Relaxed crystal structures

Ce2Co15Al2 (R-3m), relaxed in r2SCAN:
{"group": "R-3m", "cell": {"a": 8.33, "c": 12.33}, "sites": [["Ce", "6c", 0, 0, 0.3561], ["Co", "9d", 0.5, 0, 0.5], ["Co", "18f", 0.2829, 0, 0], ["Co", "18h", 0.1674, 0.8326, 0.1848], ["Al", "6c", 0, 0, 0.1052]]}
